Relaxed point defects in LiBiO3 (C2/m)

Each is one defect in a periodic cell, named by the atoms that it adds and removes. Nearby atoms may have rearranged, and its site needn't be the most stable one. Unless it was free, the lattice is the bulk crystal's, which may come from another functional.

One O vacancy (Bi16Li16O47), relaxed in r2SCAN:
79
Lattice="4.0029 0 -9.7731 2.4179 -9.5177 -19.3837 2.4179 9.5177 -19.3837" pbc="T T T"
O 7.944 3.183 -41.754
O 7.91 -3.011 -41.748
O 7.705 0.095 -41.668
Li 7.586 0.111 -39.688
O 6.681 -1.551 -39.114
O 6.616 1.715 -39.119
O 5.984 -2.999 -36.881
O 5.636 0.101 -36.88
Li 5.497 0.087 -34.879
O 4.652 -1.578 -34.205
O 4.639 1.764 -34.231
Bi 5.677 3.244 -33.165
Bi 5.681 -3.058 -33.108
O 6.709 -1.557 -32.058
O 6.733 1.767 -32.116
O 6.698 -7.774 -32.046
O 6.478 -4.672 -31.96
O 6.476 4.818 -31.963
O 6.725 7.966 -32.046
Li 5.835 0.118 -31.481
Li 6.457 -4.601 -29.979
Li 6.24 4.75 -29.969
O 5.718 0.123 -29.516
O 5.523 -6.231 -29.354
O 5.484 -2.991 -29.433
O 5.486 6.471 -29.448
O 5.314 3.203 -29.185
Bi 3.728 -3.038 -28.29
Bi 3.61 3.216 -27.885
O 4.818 -7.78 -27.259
O 4.785 -1.604 -27.19
O 4.5 -4.632 -27.061
O 4.818 1.588 -27.066
O 4.597 5.022 -27
Li 3.894 -0.002 -26.579
Li 4.263 -4.689 -25.075
Li 4.389 4.939 -25.089
O 3.659 0.065 -24.634
O 3.402 3.184 -24.629
O 3.445 -6.343 -24.498
O 3.439 -3.015 -24.497
O 3.425 6.513 -24.478
Bi 4.467 1.701 -23.533
Bi 4.475 -7.818 -23.422
Bi 4.467 -1.525 -23.438
Bi 4.478 8.004 -23.441
O 5.465 3.188 -22.417
O 5.5 -3.005 -22.341
O 5.247 0.111 -22.326
Li 4.602 4.836 -21.756
Li 4.671 -4.691 -21.667
Li 5.079 0.097 -20.357
O 4.279 -1.563 -19.754
O 4.519 4.848 -19.792
O 4.448 -4.628 -19.741
O 4.244 1.806 -19.691
Bi 2.401 -7.971 -18.856
Bi 2.53 -1.475 -18.62
Bi 2.486 7.927 -18.6
Bi 2.471 1.729 -18.503
O 3.527 -2.922 -17.484
O 3.355 0.097 -17.431
O 3.554 3.222 -17.443
Li 2.609 4.903 -16.887
Li 2.338 -4.13 -16.723
Li 3.13 0.069 -15.476
O 2.46 -4.637 -14.896
O 2.488 4.855 -14.897
O 2.237 -1.584 -14.803
O 2.267 1.743 -14.83
Bi 3.268 -3.052 -13.688
Bi 3.263 3.243 -13.736
Li 3.327 0.062 -12.203
O 3.172 -0.021 -10.256
Bi 1.286 -3.08 -8.889
Bi 1.288 3.266 -8.827
O 2.316 -1.537 -7.865
Li 1.426 0.082 -7.225
O 1.276 0.097 -5.22
